Relaxed structures from a DFT study of these cases:
- a 2-atom Ir cluster on bare WC(0001), ending in W
- a single Ir adatom on bare WC(0001), ending in W
- a 3-atom Ir cluster on bare WC(0001), ending in W
- a 4-atom Ir cluster on bare WC(0001), ending in W
- a 5-atom Ir cluster on bare WC(0001), ending in W
- a 6-atom Ir cluster on bare WC(0001), ending in W

They can include metastable forms and reference structures, such as a clean host or a free molecule. Learned potentials proposed many of the starting structures, and made any amorphous part.

A slab (C36IrW48, net moment 1.1 μB), relaxed in r2SCAN+rVV10 with the first 36 atoms held:
85
Lattice="10.0706 0 0 -5.0353 8.7213 0 0 0 27" pbc="T T F"
W 0 0 2
W 5.035 0 2
W 2.518 1.454 2
W 7.553 1.454 2
W 0 2.907 2
W 5.035 2.907 2
W -2.518 4.361 2
W 2.518 4.361 2
W 0 5.814 2
W 5.035 5.814 2
W -2.518 7.268 2
W 2.518 7.268 2
C 1.678 0 3.416
C 6.714 0 3.416
C -0.839 1.454 3.416
C 4.196 1.454 3.416
C 1.678 2.907 3.416
C 6.714 2.907 3.416
C -0.839 4.361 3.416
C 4.196 4.361 3.416
C -3.357 5.814 3.416
C 1.678 5.814 3.416
C -0.839 7.268 3.416
C 4.196 7.268 3.416
W 0 0 4.833
W 5.035 0 4.833
W 2.518 1.454 4.833
W 7.553 1.454 4.833
W 0 2.907 4.833
W 5.035 2.907 4.833
W -2.518 4.361 4.833
W 2.518 4.361 4.833
W 0 5.814 4.833
W 5.035 5.814 4.833
W -2.518 7.268 4.833
W 2.518 7.268 4.833
C 1.677 0 6.253
C 6.715 0.001 6.253
C -0.839 1.454 6.26
C 4.195 1.454 6.252
C 1.677 2.907 6.253
C 6.714 2.906 6.253
C -0.839 4.359 6.253
C 4.196 4.361 6.252
C -3.356 5.813 6.252
C 1.679 5.816 6.252
C -0.839 7.268 6.252
C 4.196 7.269 6.253
W 0.001 -0.001 7.674
W 5.035 -0.001 7.665
W 2.515 1.454 7.671
W 7.552 1.454 7.674
W 0.001 2.908 7.674
W 5.035 2.908 7.665
W -2.517 4.359 7.671
W 2.518 4.36 7.665
W -0.001 5.814 7.665
W 5.034 5.814 7.665
W -2.517 7.268 7.665
W 2.519 7.27 7.671
C -0.839 1.454 9.13
C 4.189 1.454 9.1
C 1.682 2.911 9.098
C 6.708 2.908 9.098
C -0.838 4.366 9.098
C 4.196 4.361 9.095
C -3.354 5.808 9.1
C 1.682 5.821 9.1
C -0.839 7.268 9.095
C 4.198 7.262 9.098
C -3.353 8.717 9.098
C 1.673 8.72 9.098
W 5.03 0 10.449
W 5.03 2.907 10.449
W 2.52 4.365 10.449
W 0.002 5.819 10.449
W 5.037 5.81 10.449
W -2.515 7.263 10.449
W 2.538 1.454 10.462
W 7.517 1.454 10.508
W 0.018 2.938 10.508
W -2.528 4.378 10.462
W 2.508 7.25 10.462
W -5.017 8.69 10.508
Ir -0.839 1.454 12.309

A slab (C36IrW48), relaxed in RPBE with the first 36 atoms held:
85
Lattice="10.0706 0 0 -5.0353 8.7213 0 0 0 27" pbc="T T F"
W 0 0 2
W 5.035 0 2
W 2.518 1.454 2
W 7.553 1.454 2
W 0 2.907 2
W 5.035 2.907 2
W -2.518 4.361 2
W 2.518 4.361 2
W 0 5.814 2
W 5.035 5.814 2
W -2.518 7.268 2
W 2.518 7.268 2
C 1.678 0 3.416
C 6.714 0 3.416
C -0.839 1.454 3.416
C 4.196 1.454 3.416
C 1.678 2.907 3.416
C 6.714 2.907 3.416
C -0.839 4.361 3.416
C 4.196 4.361 3.416
C -3.357 5.814 3.416
C 1.678 5.814 3.416
C -0.839 7.268 3.416
C 4.196 7.268 3.416
W 0 0 4.833
W 5.035 0 4.833
W 2.518 1.454 4.833
W 7.553 1.454 4.833
W 0 2.907 4.833
W 5.035 2.907 4.833
W -2.518 4.361 4.833
W 2.518 4.361 4.833
W 0 5.814 4.833
W 5.035 5.814 4.833
W -2.518 7.268 4.833
W 2.518 7.268 4.833
C 1.677 0 6.272
C 6.714 0.001 6.272
C -0.839 1.454 6.278
C 4.194 1.454 6.271
C 1.677 2.907 6.272
C 6.714 2.906 6.272
C -0.839 4.36 6.272
C 4.196 4.361 6.271
C -3.356 5.813 6.271
C 1.679 5.816 6.271
C -0.839 7.268 6.271
C 4.197 7.269 6.272
W 0 -0.001 7.709
W 5.036 -0.001 7.7
W 2.515 1.454 7.705
W 7.552 1.454 7.709
W 0 2.908 7.709
W 5.036 2.908 7.7
W -2.516 4.359 7.705
W 2.518 4.36 7.7
W -0.001 5.814 7.7
W 5.035 5.814 7.7
W -2.517 7.269 7.7
W 2.519 7.27 7.705
C 4.196 4.361 9.147
C -0.839 7.268 9.147
C 6.71 0.002 9.15
C -0.839 1.454 9.185
C 4.189 1.454 9.152
C 1.679 2.911 9.15
C 6.71 2.906 9.15
C -0.836 4.363 9.15
C -3.353 5.808 9.152
C 1.682 5.82 9.152
C 4.199 7.265 9.15
C -3.356 8.717 9.15
W 5.032 0 10.515
W 2.538 1.454 10.526
W 5.032 2.908 10.515
W -2.528 4.379 10.526
W 2.52 4.364 10.515
W 0.002 5.818 10.515
W 5.037 5.811 10.515
W -2.516 7.265 10.515
W 2.507 7.25 10.526
W 7.522 1.454 10.578
W 0.016 2.934 10.578
W -5.02 8.695 10.578
Ir -0.839 1.454 12.424

A slab (C36IrW48), relaxed in PBEsol with the first 36 atoms held:
85
Lattice="10.0706 0 0 -5.0353 8.7213 0 0 0 27" pbc="T T F"
W 0 0 2
W 5.035 0 2
W 2.518 1.454 2
W 7.553 1.454 2
W 0 2.907 2
W 5.035 2.907 2
W -2.518 4.361 2
W 2.518 4.361 2
W 0 5.814 2
W 5.035 5.814 2
W -2.518 7.268 2
W 2.518 7.268 2
C 1.678 0 3.416
C 6.714 0 3.416
C -0.839 1.454 3.416
C 4.196 1.454 3.416
C 1.678 2.907 3.416
C 6.714 2.907 3.416
C -0.839 4.361 3.416
C 4.196 4.361 3.416
C -3.357 5.814 3.416
C 1.678 5.814 3.416
C -0.839 7.268 3.416
C 4.196 7.268 3.416
W 0 0 4.833
W 5.035 0 4.833
W 2.518 1.454 4.833
W 7.553 1.454 4.833
W 0 2.907 4.833
W 5.035 2.907 4.833
W -2.518 4.361 4.833
W 2.518 4.361 4.833
W 0 5.814 4.833
W 5.035 5.814 4.833
W -2.518 7.268 4.833
W 2.518 7.268 4.833
C 1.677 0 6.248
C 6.714 0.001 6.248
C 4.195 1.454 6.247
C 1.678 2.907 6.248
C 6.714 2.906 6.248
C -0.839 4.36 6.248
C 4.196 4.361 6.247
C -3.356 5.813 6.247
C 1.679 5.816 6.247
C -0.839 7.268 6.247
C 4.197 7.269 6.248
C -0.839 1.454 6.253
W 5.035 -0.001 7.657
W 2.515 1.454 7.662
W 7.551 1.454 7.664
W 0.001 2.908 7.664
W 5.035 2.908 7.657
W -2.517 4.359 7.662
W 2.518 4.36 7.657
W -0.001 5.815 7.657
W 5.034 5.814 7.657
W -2.517 7.268 7.657
W 2.519 7.27 7.662
W -5.035 8.72 7.664
C 6.709 0 9.085
C -0.839 1.454 9.112
C 4.189 1.454 9.087
C 1.681 2.912 9.085
C 6.709 2.908 9.085
C -0.837 4.365 9.085
C 4.196 4.361 9.083
C -3.353 5.808 9.087
C 1.682 5.82 9.087
C -0.839 7.268 9.083
C 4.198 7.263 9.085
C -3.354 8.717 9.085
W 5.031 0 10.429
W 2.538 1.454 10.442
W 5.031 2.907 10.429
W -2.528 4.378 10.442
W 2.519 4.365 10.429
W 0.002 5.818 10.429
W 5.038 5.811 10.429
W -2.516 7.264 10.429
W 2.508 7.25 10.442
W 7.522 1.454 10.486
W 0.015 2.934 10.486
W -5.02 8.695 10.486
Ir -0.839 1.454 12.283

A slab (C36Ir2W48), relaxed in r2SCAN+rVV10 with the first 36 atoms held:
86
Lattice="10.0706 0 0 -5.0353 8.7213 0 0 0 27" pbc="T T F"
W 0 0 2
W 5.035 0 2
W 2.518 1.454 2
W 7.553 1.454 2
W 0 2.907 2
W 5.035 2.907 2
W -2.518 4.361 2
W 2.518 4.361 2
W 0 5.814 2
W 5.035 5.814 2
W -2.518 7.268 2
W 2.518 7.268 2
C 1.678 0 3.416
C 6.714 0 3.416
C -0.839 1.454 3.416
C 4.196 1.454 3.416
C 1.678 2.907 3.416
C 6.714 2.907 3.416
C -0.839 4.361 3.416
C 4.196 4.361 3.416
C -3.357 5.814 3.416
C 1.678 5.814 3.416
C -0.839 7.268 3.416
C 4.196 7.268 3.416
W 0 0 4.833
W 5.035 0 4.833
W 2.518 1.454 4.833
W 7.553 1.454 4.833
W 0 2.907 4.833
W 5.035 2.907 4.833
W -2.518 4.361 4.833
W 2.518 4.361 4.833
W 0 5.814 4.833
W 5.035 5.814 4.833
W -2.518 7.268 4.833
W 2.518 7.268 4.833
C 4.196 4.359 6.249
C 1.679 5.814 6.25
C 4.196 7.27 6.249
C 1.679 0 6.252
C 6.713 0.002 6.253
C -0.84 1.457 6.254
C 4.196 1.451 6.254
C 1.678 2.905 6.253
C 6.714 2.907 6.252
C -0.839 4.361 6.257
C -3.357 5.814 6.251
C -0.839 7.268 6.257
W -0.001 0.006 7.663
W 5.036 0 7.674
W 2.518 1.452 7.672
W 7.553 1.455 7.672
W 0.001 2.907 7.674
W 5.034 2.902 7.663
W 2.52 4.359 7.663
W 7.55 4.361 7.672
W 0.004 5.814 7.67
W 5.033 5.814 7.658
W -2.52 7.268 7.672
W 2.52 7.27 7.663
C 1.672 0.001 9.092
C 6.724 0.011 9.1
C 4.198 1.448 9.102
C -0.838 1.459 9.102
C 1.689 2.897 9.1
C 6.707 2.906 9.092
C -0.835 4.356 9.116
C 4.194 4.356 9.088
C 1.705 5.814 9.079
C 6.699 5.814 9.079
C -0.835 7.273 9.116
C 4.194 7.272 9.088
W 10.058 0.006 10.443
W 5.023 2.902 10.443
W 2.546 4.346 10.445
W 5.023 5.814 10.435
W 2.546 7.283 10.445
W 5.057 0.003 10.51
W 2.507 1.453 10.471
W 7.543 1.454 10.472
W 0.022 2.904 10.51
W 7.488 4.35 10.5
W 0.064 5.814 10.481
W -2.583 7.279 10.5
Ir -0.938 4.42 12.327
Ir -0.938 7.208 12.327

A slab (C36Ir2W48, net moment 2.5 μB), relaxed in r2SCAN+rVV10 with the first 36 atoms held:
86
Lattice="10.0706 0 0 -5.0353 8.7213 0 0 0 27" pbc="T T F"
W 0 0 2
W 5.035 0 2
W 2.518 1.454 2
W 7.553 1.454 2
W 0 2.907 2
W 5.035 2.907 2
W -2.518 4.361 2
W 2.518 4.361 2
W 0 5.814 2
W 5.035 5.814 2
W -2.518 7.268 2
W 2.518 7.268 2
C 1.678 0 3.416
C 6.714 0 3.416
C -0.839 1.454 3.416
C 4.196 1.454 3.416
C 1.678 2.907 3.416
C 6.714 2.907 3.416
C -0.839 4.361 3.416
C 4.196 4.361 3.416
C -3.357 5.814 3.416
C 1.678 5.814 3.416
C -0.839 7.268 3.416
C 4.196 7.268 3.416
W 0 0 4.833
W 5.035 0 4.833
W 2.518 1.454 4.833
W 7.553 1.454 4.833
W 0 2.907 4.833
W 5.035 2.907 4.833
W -2.518 4.361 4.833
W 2.518 4.361 4.833
W 0 5.814 4.833
W 5.035 5.814 4.833
W -2.518 7.268 4.833
W 2.518 7.268 4.833
C 1.677 0 6.252
C 6.714 0.002 6.252
C -0.839 1.454 6.258
C 4.195 1.454 6.251
C 1.677 2.908 6.252
C 6.714 2.906 6.252
C -0.838 4.359 6.252
C 4.196 4.361 6.252
C -3.356 5.813 6.251
C 1.679 5.816 6.251
C -0.839 7.268 6.251
C 4.197 7.269 6.252
W 0 0 7.676
W 5.035 -0.001 7.665
W 2.517 1.454 7.67
W 7.552 1.454 7.675
W 0 2.907 7.675
W 5.035 2.908 7.665
W -2.517 4.36 7.67
W 2.518 4.361 7.665
W -0.001 5.815 7.665
W 5.035 5.814 7.666
W -2.517 7.268 7.665
W 2.518 7.269 7.67
C -0.84 1.453 9.127
C 4.187 1.454 9.102
C 1.686 2.911 9.093
C 6.707 2.911 9.094
C -0.84 4.369 9.093
C 4.196 4.361 9.094
C -3.353 5.807 9.102
C 1.683 5.822 9.102
C -0.839 7.268 9.094
C 4.196 7.26 9.094
C -3.35 8.718 9.094
C 1.672 8.717 9.094
W 2.525 1.454 10.46
W 7.519 1.453 10.507
W 0.016 2.935 10.506
W 5.024 2.909 10.451
W -2.521 4.367 10.46
W 2.525 4.37 10.451
W 0.004 5.825 10.451
W 5.039 5.804 10.451
W -2.511 7.259 10.451
W 2.514 7.262 10.46
W -5.019 8.693 10.508
W -0.011 8.72 10.451
Ir -0.838 1.454 12.354
Ir 9.233 1.412 14.7

A slab (C36Ir2W48), relaxed in RPBE with the first 36 atoms held:
86
Lattice="10.0706 0 0 -5.0353 8.7213 0 0 0 27" pbc="T T F"
W 0 0 2
W 5.035 0 2
W 2.518 1.454 2
W 7.553 1.454 2
W 0 2.907 2
W 5.035 2.907 2
W -2.518 4.361 2
W 2.518 4.361 2
W 0 5.814 2
W 5.035 5.814 2
W -2.518 7.268 2
W 2.518 7.268 2
C 1.678 0 3.416
C 6.714 0 3.416
C -0.839 1.454 3.416
C 4.196 1.454 3.416
C 1.678 2.907 3.416
C 6.714 2.907 3.416
C -0.839 4.361 3.416
C 4.196 4.361 3.416
C -3.357 5.814 3.416
C 1.678 5.814 3.416
C -0.839 7.268 3.416
C 4.196 7.268 3.416
W 0 0 4.833
W 5.035 0 4.833
W 2.518 1.454 4.833
W 7.553 1.454 4.833
W 0 2.907 4.833
W 5.035 2.907 4.833
W -2.518 4.361 4.833
W 2.518 4.361 4.833
W 0 5.814 4.833
W 5.035 5.814 4.833
W -2.518 7.268 4.833
W 2.518 7.268 4.833
C 1.679 0 6.271
C 6.713 0.002 6.271
C -0.839 1.456 6.272
C 4.196 1.451 6.272
C 1.678 2.905 6.271
C 6.714 2.908 6.271
C -0.839 4.361 6.276
C 4.195 4.359 6.268
C -3.357 5.814 6.27
C 1.678 5.814 6.269
C -0.839 7.268 6.276
C 4.195 7.269 6.268
W -0.001 0.005 7.697
W 5.036 0 7.709
W 2.518 1.452 7.705
W 7.553 1.456 7.705
W 0.001 2.907 7.709
W 5.034 2.903 7.697
W 2.519 4.359 7.699
W 7.551 4.361 7.708
W 0.003 5.814 7.709
W 5.033 5.814 7.694
W -2.52 7.268 7.708
W 2.519 7.269 7.698
C 1.674 -0.001 9.145
C 6.71 2.908 9.145
C 4.194 4.357 9.14
C 1.699 5.814 9.136
C 6.703 5.814 9.134
C 4.194 7.271 9.14
C 6.723 0.01 9.152
C 4.198 1.45 9.152
C -0.837 1.457 9.152
C 1.688 2.897 9.152
C -0.835 4.356 9.171
C -0.835 7.273 9.171
W 10.061 0.004 10.508
W 2.509 1.455 10.534
W 7.544 1.452 10.534
W 5.025 2.903 10.508
W 2.545 4.348 10.512
W 5.025 5.814 10.502
W 2.545 7.281 10.512
W 5.055 0.009 10.576
W 0.02 2.898 10.576
W 7.497 4.35 10.571
W 0.056 5.814 10.561
W -2.573 7.279 10.571
Ir -0.931 4.392 12.445
Ir -0.932 7.236 12.445

A slab (C36Ir2W48), relaxed in PBEsol with the first 36 atoms held:
86
Lattice="10.0706 0 0 -5.0353 8.7213 0 0 0 27" pbc="T T F"
W 0 0 2
W 5.035 0 2
W 2.518 1.454 2
W 7.553 1.454 2
W 0 2.907 2
W 5.035 2.907 2
W -2.518 4.361 2
W 2.518 4.361 2
W 0 5.814 2
W 5.035 5.814 2
W -2.518 7.268 2
W 2.518 7.268 2
C 1.678 0 3.416
C 6.714 0 3.416
C -0.839 1.454 3.416
C 4.196 1.454 3.416
C 1.678 2.907 3.416
C 6.714 2.907 3.416
C -0.839 4.361 3.416
C 4.196 4.361 3.416
C -3.357 5.814 3.416
C 1.678 5.814 3.416
C -0.839 7.268 3.416
C 4.196 7.268 3.416
W 0 0 4.833
W 5.035 0 4.833
W 2.518 1.454 4.833
W 7.553 1.454 4.833
W 0 2.907 4.833
W 5.035 2.907 4.833
W -2.518 4.361 4.833
W 2.518 4.361 4.833
W 0 5.814 4.833
W 5.035 5.814 4.833
W -2.518 7.268 4.833
W 2.518 7.268 4.833
C 1.679 0 6.247
C 6.713 0.002 6.247
C -0.84 1.456 6.248
C 4.195 1.452 6.248
C 1.678 2.905 6.247
C 6.714 2.907 6.247
C 4.196 4.359 6.244
C -3.357 5.814 6.245
C 1.68 5.814 6.245
C 4.196 7.269 6.244
C -0.839 4.36 6.252
C -0.839 7.268 6.252
W -0.001 0.005 7.655
W 5.036 0.002 7.664
W 2.518 1.452 7.663
W 7.553 1.455 7.663
W 0.001 2.906 7.664
W 5.034 2.903 7.655
W 2.52 4.359 7.656
W 7.55 4.361 7.663
W 0.004 5.814 7.661
W 5.033 5.814 7.651
W -2.521 7.268 7.663
W 2.52 7.27 7.655
C 1.673 0 9.081
C 6.722 0.01 9.089
C 4.198 1.45 9.088
C -0.837 1.457 9.088
C 1.686 2.897 9.089
C 6.708 2.907 9.081
C -0.834 4.354 9.1
C 4.194 4.357 9.077
C 1.705 5.814 9.068
C 6.702 5.814 9.069
C -0.834 7.274 9.101
C 4.194 7.272 9.077
W 10.06 0.005 10.424
W 2.508 1.454 10.449
W 7.543 1.453 10.449
W 5.024 2.902 10.424
W 2.545 4.346 10.428
W 5.023 5.814 10.416
W 2.545 7.282 10.428
W 5.053 0.006 10.49
W 0.018 2.901 10.49
W 7.493 4.35 10.482
W 0.061 5.814 10.46
W -2.577 7.279 10.482
Ir -0.928 4.42 12.305
Ir -0.928 7.209 12.305

A slab (C36Ir2W48, net moment 1.8 μB), relaxed in RPBE with the first 36 atoms held:
86
Lattice="10.0706 0 0 -5.0353 8.7213 0 0 0 27" pbc="T T F"
W 0 0 2
W 5.035 0 2
W 2.518 1.454 2
W 7.553 1.454 2
W 0 2.907 2
W 5.035 2.907 2
W -2.518 4.361 2
W 2.518 4.361 2
W 0 5.814 2
W 5.035 5.814 2
W -2.518 7.268 2
W 2.518 7.268 2
C 1.678 0 3.416
C 6.714 0 3.416
C -0.839 1.454 3.416
C 4.196 1.454 3.416
C 1.678 2.907 3.416
C 6.714 2.907 3.416
C -0.839 4.361 3.416
C 4.196 4.361 3.416
C -3.357 5.814 3.416
C 1.678 5.814 3.416
C -0.839 7.268 3.416
C 4.196 7.268 3.416
W 0 0 4.833
W 5.035 0 4.833
W 2.518 1.454 4.833
W 7.553 1.454 4.833
W 0 2.907 4.833
W 5.035 2.907 4.833
W -2.518 4.361 4.833
W 2.518 4.361 4.833
W 0 5.814 4.833
W 5.035 5.814 4.833
W -2.518 7.268 4.833
W 2.518 7.268 4.833
C 1.677 0 6.271
C 6.714 0.002 6.271
C -0.839 1.454 6.276
C 4.194 1.454 6.27
C 1.677 2.908 6.271
C 6.714 2.906 6.271
C -0.838 4.36 6.271
C 4.196 4.361 6.27
C -3.356 5.813 6.27
C 1.679 5.816 6.269
C -0.839 7.268 6.27
C 4.197 7.269 6.271
W 0 0 7.71
W 5.035 0 7.7
W 2.516 1.454 7.704
W 7.553 1.454 7.71
W 0 2.908 7.71
W 5.035 2.908 7.7
W -2.517 4.359 7.704
W 2.518 4.361 7.7
W 0 5.815 7.7
W 5.035 5.814 7.7
W -2.517 7.268 7.7
W 2.519 7.269 7.704
C 1.684 2.911 9.146
C 6.707 2.91 9.147
C -0.838 4.367 9.147
C 4.196 4.361 9.146
C -0.839 7.268 9.146
C 4.197 7.262 9.147
C -3.352 8.717 9.147
C 1.672 8.719 9.147
C -0.839 1.454 9.181
C 4.187 1.454 9.154
C -3.352 5.806 9.154
C 1.683 5.823 9.154
W 5.024 0 10.516
W 2.522 1.454 10.525
W 5.024 2.908 10.517
W -2.52 4.365 10.525
W 2.524 4.371 10.517
W 0.005 5.824 10.517
W 5.04 5.804 10.517
W -2.512 7.258 10.517
W 2.515 7.264 10.525
W 7.524 1.453 10.577
W 0.015 2.932 10.578
W -5.021 8.697 10.578
Ir 9.23 1.452 12.474
Ir 9.234 1.431 14.839

A slab (C36Ir2W48, net moment 1.5 μB), relaxed in PBEsol with the first 36 atoms held:
86
Lattice="10.0706 0 0 -5.0353 8.7213 0 0 0 27" pbc="T T F"
W 0 0 2
W 5.035 0 2
W 2.518 1.454 2
W 7.553 1.454 2
W 0 2.907 2
W 5.035 2.907 2
W -2.518 4.361 2
W 2.518 4.361 2
W 0 5.814 2
W 5.035 5.814 2
W -2.518 7.268 2
W 2.518 7.268 2
C 1.678 0 3.416
C 6.714 0 3.416
C -0.839 1.454 3.416
C 4.196 1.454 3.416
C 1.678 2.907 3.416
C 6.714 2.907 3.416
C -0.839 4.361 3.416
C 4.196 4.361 3.416
C -3.357 5.814 3.416
C 1.678 5.814 3.416
C -0.839 7.268 3.416
C 4.196 7.268 3.416
W 0 0 4.833
W 5.035 0 4.833
W 2.518 1.454 4.833
W 7.553 1.454 4.833
W 0 2.907 4.833
W 5.035 2.907 4.833
W -2.518 4.361 4.833
W 2.518 4.361 4.833
W 0 5.814 4.833
W 5.035 5.814 4.833
W -2.518 7.268 4.833
W 2.518 7.268 4.833
C 1.677 0 6.247
C 6.714 0.002 6.247
C 4.194 1.454 6.245
C 1.677 2.908 6.247
C 6.714 2.906 6.247
C -0.838 4.359 6.247
C 4.196 4.361 6.246
C -3.356 5.813 6.245
C 1.679 5.816 6.245
C -0.839 7.268 6.246
C 4.197 7.269 6.247
C -0.839 1.454 6.252
W 0 0 7.666
W 5.035 0 7.657
W 2.516 1.454 7.661
W 7.552 1.454 7.666
W 0 2.907 7.666
W 5.035 2.908 7.657
W -2.517 4.36 7.661
W 2.518 4.361 7.657
W 0 5.815 7.657
W 5.035 5.814 7.657
W -2.517 7.268 7.657
W 2.518 7.269 7.661
C -0.84 1.454 9.113
C 4.186 1.454 9.09
C 1.686 2.912 9.081
C 6.706 2.911 9.081
C -0.839 4.37 9.081
C 4.196 4.361 9.081
C -3.352 5.805 9.09
C 1.684 5.824 9.09
C -0.839 7.268 9.081
C 4.197 7.259 9.081
C -3.35 8.717 9.081
C 1.671 8.718 9.081
W 5.022 -0.001 10.431
W 2.519 1.454 10.44
W 5.022 2.908 10.431
W -2.518 4.362 10.439
W 2.525 4.372 10.431
W 0.006 5.826 10.431
W 5.041 5.802 10.431
W -2.51 7.257 10.43
W 2.517 7.266 10.44
W 7.519 1.454 10.486
W 0.016 2.936 10.485
W -5.019 8.693 10.486
Ir -0.838 1.452 12.336
Ir 9.235 1.433 14.627

A slab (C36Ir3W48), relaxed in r2SCAN+rVV10 with the first 36 atoms held:
87
Lattice="10.0706 0 0 -5.0353 8.7213 0 0 0 27" pbc="T T F"
W 0 0 2
W 5.035 0 2
W 2.518 1.454 2
W 7.553 1.454 2
W 0 2.907 2
W 5.035 2.907 2
W -2.518 4.361 2
W 2.518 4.361 2
W 0 5.814 2
W 5.035 5.814 2
W -2.518 7.268 2
W 2.518 7.268 2
C 1.678 0 3.416
C 6.714 0 3.416
C -0.839 1.454 3.416
C 4.196 1.454 3.416
C 1.678 2.907 3.416
C 6.714 2.907 3.416
C -0.839 4.361 3.416
C 4.196 4.361 3.416
C -3.357 5.814 3.416
C 1.678 5.814 3.416
C -0.839 7.268 3.416
C 4.196 7.268 3.416
W 0 0 4.833
W 5.035 0 4.833
W 2.518 1.454 4.833
W 7.553 1.454 4.833
W 0 2.907 4.833
W 5.035 2.907 4.833
W -2.518 4.361 4.833
W 2.518 4.361 4.833
W 0 5.814 4.833
W 5.035 5.814 4.833
W -2.518 7.268 4.833
W 2.518 7.268 4.833
C 6.712 0 6.248
C 1.678 5.813 6.248
C 4.197 7.267 6.249
C 1.678 0.001 6.257
C -0.838 1.455 6.255
C 4.197 1.456 6.252
C 1.678 2.907 6.252
C 6.715 2.908 6.257
C -0.839 4.36 6.252
C 4.199 4.359 6.25
C -3.355 5.816 6.252
C -0.842 7.269 6.25
W 2.52 1.457 7.673
W 7.551 1.452 7.668
W 0.001 2.909 7.679
W 5.039 2.906 7.671
W -2.516 4.364 7.673
W 2.52 4.359 7.66
W -0.003 5.816 7.66
W 5.036 5.811 7.667
W -2.521 7.27 7.671
W 2.514 7.261 7.657
W -0.003 8.72 7.667
W 5.034 8.719 7.668
C 9.225 1.444 9.109
C 4.204 1.456 9.089
C 1.675 2.918 9.088
C 6.712 2.904 9.111
C -0.829 4.363 9.088
C 4.203 4.354 9.098
C -3.359 5.823 9.089
C 1.675 5.808 9.082
C 4.184 7.238 9.076
C -0.849 7.271 9.098
C -3.359 8.718 9.111
C 1.659 8.696 9.076
W 2.532 4.37 10.435
W 0.001 5.832 10.435
W 2.499 7.236 10.433
W 7.531 1.383 10.483
W 2.556 1.504 10.499
W 5.057 2.9 10.504
W 0.033 2.965 10.523
W -2.493 4.42 10.499
W 5.037 5.801 10.458
W -2.535 7.283 10.504
W -0.012 8.716 10.458
W 4.985 8.668 10.483
Ir 1.618 0.227 12.342
Ir 6.94 2.968 12.342
Ir -0.824 1.48 12.371

A slab (C36Ir3W48), relaxed in r2SCAN+rVV10 with the first 36 atoms held:
87
Lattice="10.0706 0 0 -5.0353 8.7213 0 0 0 27" pbc="T T F"
W 0 0 2
W 5.035 0 2
W 2.518 1.454 2
W 7.553 1.454 2
W 0 2.907 2
W 5.035 2.907 2
W -2.518 4.361 2
W 2.518 4.361 2
W 0 5.814 2
W 5.035 5.814 2
W -2.518 7.268 2
W 2.518 7.268 2
C 1.678 0 3.416
C 6.714 0 3.416
C -0.839 1.454 3.416
C 4.196 1.454 3.416
C 1.678 2.907 3.416
C 6.714 2.907 3.416
C -0.839 4.361 3.416
C 4.196 4.361 3.416
C -3.357 5.814 3.416
C 1.678 5.814 3.416
C -0.839 7.268 3.416
C 4.196 7.268 3.416
W 0 0 4.833
W 5.035 0 4.833
W 2.518 1.454 4.833
W 7.553 1.454 4.833
W 0 2.907 4.833
W 5.035 2.907 4.833
W -2.518 4.361 4.833
W 2.518 4.361 4.833
W 0 5.814 4.833
W 5.035 5.814 4.833
W -2.518 7.268 4.833
W 2.518 7.268 4.833
C 4.196 4.358 6.247
C -3.36 8.72 6.247
C 6.714 0 6.261
C 4.197 1.453 6.25
C 9.229 1.454 6.257
C 1.678 2.906 6.251
C 6.716 2.905 6.257
C -0.838 4.363 6.261
C 1.675 5.817 6.252
C 6.713 5.813 6.251
C -0.835 7.266 6.252
C 4.195 7.268 6.25
W -0.002 0.003 7.666
W 2.521 1.454 7.657
W 7.554 1.456 7.686
W 0.003 2.909 7.674
W 5.038 2.906 7.666
W -2.518 4.364 7.674
W 2.52 4.361 7.659
W 0 5.814 7.682
W 5.035 5.817 7.657
W -2.518 7.27 7.659
W 2.514 7.267 7.673
W 0.001 8.718 7.673
C -0.831 1.464 9.11
C 4.192 1.467 9.085
C 1.709 2.908 9.063
C 6.718 2.92 9.11
C -0.831 4.374 9.137
C 4.198 4.353 9.09
C -3.371 5.841 9.063
C 1.673 5.813 9.102
C -0.838 7.263 9.102
C 4.21 7.272 9.085
C -3.365 8.719 9.09
C 1.672 8.711 9.115
W 2.511 1.432 10.438
W 4.999 2.902 10.449
W 2.515 4.344 10.439
W 5.02 5.798 10.438
W -2.531 7.257 10.439
W 5.049 8.687 10.449
W 4.988 0.012 10.505
W 7.558 1.464 10.536
W 0.07 2.887 10.495
W 7.501 4.411 10.495
W -0.003 5.809 10.5
W 2.552 7.233 10.505
Ir 1.661 8.691 12.344
Ir -1.55 3.13 12.353
Ir 7.619 1.566 13.859
